Relaxed surfaces of ZnCo3 (Fm-3m)

Miller indices refer to the conventional cell with roughly a = 5.7 Å. A slab's termination, or an adsorbate's site, needn't be the most stable one. Unless it was free, the lattice is the bulk crystal's, which may come from another functional.

A (100) slab (24 Co and 8 Zn atoms, net moment 43.6 μB), relaxed in r2SCAN:
32
Lattice="4.0032 0 0 0 8.0064 0 0 0 25.3427" pbc="T T F"
Zn 2.002 0.201 6.967
Co 0 1.9 7.297
Zn 2.002 5.97 8.294
Co 2.002 2.101 8.451
Co 0 4.015 8.534
Co 0 7.921 8.495
Co 2.002 0.007 9.792
Co 0 1.996 9.817
Co 2.002 4.015 9.791
Co 0 5.997 9.811
Zn 0 7.999 11.246
Co 2.002 2.001 11.271
Zn 0 4.002 11.266
Co 2.002 6.009 11.264
Co 2.002 0.011 12.675
Co 0 1.991 12.667
Co 2.002 3.996 12.675
Co 0 6.012 12.668
Co 0 0.001 14.072
Zn 2.002 2.008 14.096
Co 0 3.998 14.079
Zn 2.002 6.006 14.076
Co 2.002 0.005 15.525
Co 2.002 4.011 15.532
Co 0 1.994 15.55
Co 0 5.993 15.552
Co 2.002 2.087 16.848
Co 2.002 5.993 16.809
Co 0 7.907 16.892
Zn 0 4.038 17.049
Co 2.002 0.101 18.045
Zn 0 1.8 18.375

A (100) slab (12 Co and 4 Zn atoms, net moment 21.6 μB), relaxed in r2SCAN with the first 8 atoms held:
16
Lattice="4.0032 0 0 0 4.0032 0 0 0 23.9274" pbc="T T F"
Co 0 0 9.841
Zn 2.002 2.002 9.841
Co 2.002 0 11.256
Co 0 2.002 11.256
Zn 0 0 12.671
Co 2.002 2.002 12.671
Co 2.002 0 14.087
Co 0 2.002 14.087
Zn 0 0 6.909
Co 2.002 2.002 7.174
Co 2.002 0 8.37
Co 0 2.002 8.37
Co 0 0 15.523
Zn 2.002 2.002 15.548
Co 2.002 0 16.973
Co 0 2.002 16.973

A (110) slab (18 Co and 6 Zn atoms, net moment 32 μB), relaxed in r2SCAN:
24
Lattice="4.0032 0 0 0 5.6614 0 0 0 24.028" pbc="T T F"
Zn 0 0 6.746
Co 2.002 1.416 7.101
Co 0 2.831 7.094
Co 2.002 4.245 7.101
Co 0 1.38 8.915
Co 0 4.282 8.915
Co 2.002 0 9.047
Zn 2.002 2.831 9.087
Zn 0 0 10.961
Co 0 2.831 10.985
Co 2.002 1.416 11.058
Co 2.002 4.245 11.058
Co 2.002 0 13.043
Co 0 1.415 12.97
Co 0 4.247 12.97
Zn 2.002 2.831 13.067
Zn 0 0 14.941
Co 0 2.831 14.981
Co 2.002 1.451 15.113
Co 2.002 4.21 15.113
Co 2.002 0 16.934
Co 0 1.414 16.927
Co 0 4.247 16.927
Zn 2.002 2.831 17.281

A (331) slab (48 Co and 16 Zn atoms, net moment 84.1 μB), relaxed in r2SCAN:
64
Lattice="4.0032 0 0 0 17.4495 0 0 0 24.4105" pbc="T T F"
Zn 0 0.093 7.116
Co 2.002 16.079 7.416
Co 0 7.193 7.537
Co 2.002 5.76 7.822
Co 0 14.822 7.829
Zn 2.002 3.123 7.944
Co 2.002 13.426 7.953
Zn 0 11.938 8.146
Co 0 4.549 8.163
Co 2.002 10.469 8.537
Co 0 1.998 8.727
Co 2.002 0.562 8.858
Co 2.002 7.778 9.011
Co 0 9.147 9.032
Co 0 16.63 9.363
Zn 2.002 15.191 9.633
Zn 0 6.421 9.769
Co 2.002 4.967 9.943
Co 0 13.747 9.906
Co 2.002 12.356 10.067
Co 0 3.7 10.412
Co 2.002 2.357 10.514
Co 0 11.025 10.517
Zn 2.002 9.578 10.795
Zn 0 0.998 10.994
Co 2.002 17.05 11.206
Co 0 8.268 11.301
Co 2.002 6.851 11.59
Co 0 15.584 11.567
Co 2.002 14.179 11.796
Co 0 5.539 12.012
Zn 2.002 4.143 12.249
Zn 0 12.847 12.162
Co 2.002 11.452 12.399
Co 0 2.811 12.614
Co 2.002 1.406 12.843
Co 0 10.139 12.821
Co 2.002 8.722 13.11
Co 0 17.389 13.205
Zn 2.002 15.992 13.416
Zn 0 7.412 13.615
Co 2.002 5.965 13.893
Co 0 14.633 13.896
Co 2.002 13.29 13.999
Co 0 4.634 14.344
Co 2.002 3.243 14.505
Co 0 12.023 14.468
Zn 2.002 10.569 14.641
Zn 0 1.8 14.777
Co 2.002 0.361 15.047
Co 2.002 7.843 15.379
Co 0 9.212 15.4
Co 0 16.428 15.553
Co 2.002 14.993 15.683
Co 0 6.521 15.873
Co 2.002 12.442 16.247
Zn 2.002 5.052 16.265
Co 0 3.564 16.457
Zn 0 13.867 16.467
Co 2.002 2.169 16.582
Co 0 11.23 16.589
Co 2.002 9.797 16.873
Co 0 0.911 16.994
Zn 2.002 16.897 17.295

A (210) slab (54 Co and 18 Zn atoms, net moment 96.8 μB), relaxed in r2SCAN:
72
Lattice="5.6614 0 0 0 12.6592 0 0 0 25.4133" pbc="T T F"
Zn 0 0.089 6.997
Co 2.831 12.52 7.18
Co 1.324 10.769 7.741
Co 4.338 10.769 7.741
Zn 2.831 2.397 7.83
Co 1.655 4.548 7.929
Co 4.007 4.548 7.929
Zn 0 8.658 7.985
Co 0 2.583 8.273
Co 2.831 8.921 8.272
Co 1.569 6.907 8.808
Co 4.092 6.907 8.808
Co 1.424 0.671 8.882
Co 4.237 0.671 8.882
Zn 0 5.136 9.631
Co 0 11.444 9.613
Zn 2.831 11.411 9.604
Co 2.831 5.141 9.833
Co 1.48 3.145 10.031
Co 4.182 3.145 10.031
Co 1.378 9.444 10.007
Co 4.284 9.444 10.007
Co 0 7.578 10.726
Zn 0 1.296 10.79
Co 2.831 1.272 10.811
Zn 2.831 7.613 10.818
Co 1.414 12.056 11.492
Co 4.248 12.056 11.492
Co 1.382 5.741 11.583
Co 4.279 5.741 11.583
Zn 0 10.085 11.922
Co 0 3.775 12.02
Zn 2.831 3.77 12.025
Co 2.831 10.081 11.968
Co 1.405 1.899 12.707
Co 4.256 1.899 12.707
Co 1.393 8.228 12.707
Co 4.268 8.228 12.707
Co 0 0.023 13.394
Zn 2.831 0.028 13.388
Co 2.831 6.376 13.446
Zn 0 6.372 13.491
Co 1.382 10.716 13.83
Co 4.279 10.716 13.83
Co 1.414 4.401 13.921
Co 4.248 4.401 13.921
Zn 0 2.501 14.624
Co 2.831 2.526 14.602
Zn 2.831 8.844 14.596
Co 0 8.879 14.687
Co 1.48 0.653 15.382
Co 4.182 0.653 15.382
Co 1.378 7.013 15.406
Co 4.284 7.013 15.406
Co 2.831 11.316 15.581
Co 0 5.013 15.8
Zn 2.831 5.046 15.809
Zn 0 11.321 15.782
Co 1.424 3.127 16.531
Co 4.237 3.127 16.531
Co 1.569 9.55 16.605
Co 4.092 9.55 16.605
Co 0 1.215 17.14
Co 2.831 7.536 17.141
Zn 0 7.799 17.429
Co 1.655 11.909 17.485
Co 4.007 11.909 17.485
Zn 2.831 1.401 17.583
Co 1.324 5.688 17.672
Co 4.338 5.688 17.672
Co 2.831 3.937 18.234
Zn 0 3.709 18.416
